Relaxed structures: Fm-3m Al(100) on Fddd RuAl2(001)

12 cells of Al(100) on 5 of RuAl2(001), with [001] along [010]; the film is strained by +0.1% and −1.6% in the plane and +1.0% along its normal. The learned potential PET-MAD placed the film on the substrate, for up to three pairs of terminations. DFT then relaxed up to 6 Å on each side of the interface, with the rest of the substrate held and the rest of the film rigid, and the same atoms of each slab alone.

The interface (Al182Ru55), relaxed in r2SCAN+rVV10:
237
Lattice="6.8574 4.0471 0 -9.3999 8.0941 0 0 0 48" pbc="T T F"
Al -1.258 3.387 6.829
Al 3.365 3.387 6.829
Al -3.526 4.701 6.832
Al 1.097 4.701 6.832
Al 5.72 4.701 6.832
Al -8.269 7.434 6.829
Al -3.647 7.434 6.829
Al 0.976 7.434 6.829
Al -5.914 8.748 6.832
Al -1.291 8.748 6.832
Ru 1.117 2.02 7.031
Ru -5.894 6.067 7.031
Ru -1.272 6.067 7.031
Ru 3.351 6.067 7.031
Ru -3.66 10.114 7.031
Al -0.036 2.719 9.096
Al 4.587 2.719 9.096
Al -4.752 5.369 9.098
Al -0.129 5.369 9.098
Al 4.494 5.369 9.098
Al -7.048 6.766 9.096
Al -2.425 6.766 9.096
Al 2.198 6.767 9.096
Al -7.14 9.416 9.098
Al -2.517 9.416 9.098
Ru -2.391 4.043 9.175
Ru 2.232 4.043 9.175
Ru -4.779 8.09 9.175
Ru -0.156 8.09 9.175
Ru -2.545 12.137 9.175
Al -0.057 1.334 11.303
Al -2.333 2.709 11.303
Al 2.29 2.709 11.303
Ru -0.078 4.045 11.333
Ru 4.545 4.045 11.333
Al -2.446 5.381 11.303
Al 2.177 5.381 11.303
Al -4.721 6.756 11.303
Al -0.098 6.756 11.303
Ru -7.09 8.092 11.333
Ru -2.467 8.092 11.333
Ru 2.156 8.092 11.333
Al -4.834 9.428 11.303
Al -0.211 9.428 11.303
Al -2.487 10.803 11.303
Al 1.172 0.692 13.494
Ru -1.194 2.023 13.494
Ru 3.429 2.024 13.494
Al -3.56 3.356 13.494
Al 1.063 3.356 13.494
Al 5.686 3.356 13.494
Al -1.217 4.739 13.494
Al 3.406 4.739 13.494
Ru -3.583 6.071 13.494
Ru 1.04 6.071 13.494
Al -5.949 7.403 13.494
Al -1.326 7.403 13.494
Al -3.605 8.786 13.494
Al 1.018 8.786 13.494
Ru -1.348 10.118 13.494
Ru 1.117 2.024 15.687
Al -1.249 3.356 15.687
Al 3.374 3.356 15.687
Al -3.528 4.739 15.687
Al 1.095 4.739 15.687
Al 5.717 4.739 15.687
Ru -5.894 6.071 15.687
Ru -1.271 6.071 15.687
Ru 3.352 6.071 15.687
Al -8.26 7.403 15.687
Al -3.637 7.403 15.687
Al 0.986 7.403 15.687
Al -5.917 8.786 15.687
Al -1.294 8.786 15.687
Ru -3.66 10.118 15.687
Ru 0 0 17.88
Al 2.257 1.332 17.88
Al -0.023 2.715 17.88
Al 4.6 2.715 17.88
Ru -2.389 4.047 17.88
Ru 2.234 4.047 17.88
Al -4.754 5.379 17.88
Al -0.132 5.379 17.88
Al 4.492 5.379 17.88
Al -7.034 6.762 17.88
Al -2.411 6.762 17.88
Al 2.212 6.762 17.88
Ru -4.777 8.094 17.88
Ru -0.154 8.094 17.88
Al -2.52 9.426 17.88
Al -0.054 1.332 20.073
Al -2.334 2.715 20.073
Al 2.289 2.715 20.073
Ru -4.7 4.047 20.073
Ru -0.077 4.047 20.073
Ru 4.546 4.047 20.073
Al -2.443 5.379 20.073
Al 2.18 5.379 20.073
Al -4.723 6.762 20.073
Al -0.1 6.762 20.073
Ru -7.088 8.094 20.073
Ru -2.466 8.094 20.073
Al -4.831 9.426 20.073
Al -0.209 9.426 20.073
Al -2.488 10.809 20.073
Al 1.172 0.692 22.266
Ru -1.194 2.023 22.266
Ru 3.429 2.024 22.266
Al -3.56 3.356 22.266
Al 1.063 3.356 22.266
Al 5.686 3.356 22.266
Al -1.217 4.739 22.266
Al 3.406 4.739 22.266
Ru -3.583 6.071 22.266
Ru 1.04 6.071 22.266
Al -5.949 7.403 22.266
Al -1.326 7.403 22.266
Al -3.605 8.786 22.266
Al 1.018 8.786 22.266
Ru -1.348 10.118 22.266
Al 5.723 4.737 24.447
Al -3.645 7.404 24.446
Ru 1.116 2.03 24.466
Al -1.247 3.353 24.456
Al 3.364 3.362 24.451
Al -3.532 4.741 24.456
Al 1.087 4.74 24.46
Ru -5.895 6.064 24.466
Ru -1.271 6.068 24.465
Ru 3.349 6.072 24.465
Al -8.253 7.396 24.451
Al 0.991 7.4 24.46
Al -5.926 8.792 24.451
Al -1.285 8.779 24.451
Ru -3.661 10.118 24.453
Al 4.607 2.723 26.623
Al 4.492 5.37 26.632
Al -2.416 6.77 26.631
Ru -9.381 8.087 26.637
Ru -4.8 8.1 26.637
Al -2.53 9.416 26.622
Al 2.265 1.352 26.655
Al -0.024 2.715 26.668
Ru -2.391 4.047 26.652
Ru 2.227 4.06 26.673
Al -4.757 5.378 26.667
Al -0.129 5.387 26.666
Al -7.045 6.74 26.654
Al 2.206 6.752 26.666
Ru -0.151 8.08 26.673
Al 0.039 1.217 28.836
Al -2.229 2.708 28.793
Ru 4.597 4.018 28.815
Al -2.553 5.391 28.794
Al -4.823 6.874 28.836
Ru -7.092 8.092 28.831
Ru -2.523 8.121 28.814
Al -4.858 9.496 28.819
Al -2.468 10.737 28.817
Al 2.219 2.789 28.887
Ru -0.08 4.07 28.898
Al 2.279 5.419 28.909
Al -0.203 6.719 28.908
Ru 2.155 8.07 28.896
Al -0.146 9.347 28.887
Al -4.307 5.625 31.049
Al -0.479 2.458 31.05
Al 6.048 3.688 31.071
Al 3.457 4.016 31.082
Al 0.929 4.718 31.123
Al -7.501 6.824 31.056
Al 1.147 7.416 31.122
Al -1.386 8.097 31.081
Al -3.974 8.445 31.071
Al -6.689 9.351 31.056
Al -3.175 2.841 31.162
Al -1.618 5.204 31.164
Al 1.695 2.984 33.028
Al 0.375 9.139 33.028
Al -2.348 9.825 33.006
Al -4.979 10.389 33.005
Al 5.059 5.09 33.148
Al -0.301 6.425 33.146
Al -2.987 7.029 33.146
Al -5.731 7.686 33.083
Al -8.454 8.483 33.086
Al 2.372 5.694 33.154
Al -1.023 3.732 33.313
Al -3.761 4.339 33.305
Al -7.484 6.757 35.13
Al -4.003 8.76 35.143
Al -6.701 9.41 35.13
Al -3.325 11.452 35.144
Al -0.009 1.987 35.178
Al -2.748 2.669 35.227
Al 3.4 4.006 35.154
Al 0.697 4.703 35.202
Al -2.039 5.405 35.226
Al -4.776 6.083 35.175
Al 1.374 7.417 35.199
Al -1.327 8.113 35.153
Al 1.672 3.024 37.224
Al -1.038 3.699 37.224
Al -3.747 4.373 37.224
Al 5.1 5.048 37.224
Al 2.391 5.722 37.224
Al -0.319 6.397 37.224
Al -3.028 7.071 37.224
Al -5.738 7.746 37.224
Al -8.447 8.42 37.224
Al 0.4 9.095 37.224
Al -2.309 9.769 37.224
Al -5.019 10.444 37.224
Al -0.045 2.012 39.25
Al -2.754 2.686 39.25
Al 3.384 4.035 39.25
Al 0.675 4.71 39.25
Al -2.035 5.384 39.25
Al -4.745 6.059 39.25
Al -7.454 6.733 39.25
Al 1.394 7.408 39.25
Al -1.316 8.082 39.25
Al -4.025 8.757 39.25
Al -6.735 9.431 39.25
Al -3.306 11.455 39.25
Al 1.671 3.022 41.291
Al -1.039 3.696 41.291
Al -3.748 4.371 41.291
Al 5.1 5.046 41.291
Al 2.39 5.72 41.291
Al -0.32 6.395 41.291
Al -3.029 7.069 41.291
Al -5.739 7.744 41.291
Al -8.448 8.418 41.291
Al 0.4 9.093 41.291
Al -2.31 9.767 41.291
Al -5.02 10.442 41.291

The strained slab of Fm-3m Al(100) alone (Al72), relaxed in r2SCAN+rVV10:
72
Lattice="6.8574 4.0471 0 -9.3999 8.0941 0 0 0 24" pbc="T T F"
Al -0.039 2.009 6.887
Al -2.749 2.684 6.887
Al 3.39 4.033 6.887
Al 0.68 4.708 6.887
Al -2.03 5.382 6.887
Al -4.739 6.057 6.887
Al -7.449 6.731 6.887
Al 1.399 7.406 6.887
Al -1.31 8.08 6.887
Al -4.02 8.755 6.887
Al -6.729 9.429 6.887
Al -3.301 11.453 6.887
Al 1.675 3.021 8.91
Al -1.034 3.696 8.91
Al -3.744 4.37 8.91
Al 5.104 5.045 8.91
Al 2.394 5.719 8.91
Al -0.315 6.394 8.91
Al -3.025 7.068 8.91
Al -5.734 7.743 8.91
Al -8.444 8.417 8.91
Al 0.404 9.092 8.91
Al -2.306 9.766 8.91
Al -5.015 10.441 8.91
Al -0.039 2.01 10.967
Al -2.749 2.684 10.967
Al 3.389 4.033 10.967
Al 0.68 4.708 10.967
Al -2.03 5.382 10.967
Al -4.739 6.057 10.967
Al -7.449 6.731 10.967
Al 1.399 7.406 10.967
Al -1.31 8.08 10.967
Al -4.02 8.755 10.967
Al -6.73 9.429 10.967
Al -3.301 11.453 10.967
Al 1.675 3.021 13.014
Al -1.034 3.696 13.014
Al -3.744 4.37 13.014
Al 5.104 5.045 13.014
Al 2.394 5.719 13.014
Al -0.315 6.394 13.014
Al -3.025 7.069 13.014
Al -5.734 7.743 13.014
Al -8.444 8.418 13.014
Al 0.404 9.092 13.014
Al -2.306 9.767 13.014
Al -5.015 10.441 13.014
Al -0.041 2.009 15.041
Al -2.75 2.683 15.041
Al 3.388 4.033 15.041
Al 0.678 4.707 15.041
Al -2.031 5.381 15.041
Al -4.741 6.056 15.041
Al -7.45 6.73 15.041
Al 1.397 7.405 15.041
Al -1.312 8.08 15.041
Al -4.022 8.754 15.041
Al -6.731 9.429 15.041
Al -3.303 11.452 15.041
Al 1.675 3.019 17.082
Al -1.035 3.694 17.082
Al -3.745 4.368 17.082
Al 5.103 5.043 17.082
Al 2.394 5.717 17.082
Al -0.316 6.392 17.082
Al -3.025 7.066 17.082
Al -5.735 7.741 17.082
Al -8.444 8.415 17.082
Al 0.403 9.09 17.082
Al -2.306 9.764 17.082
Al -5.016 10.439 17.082
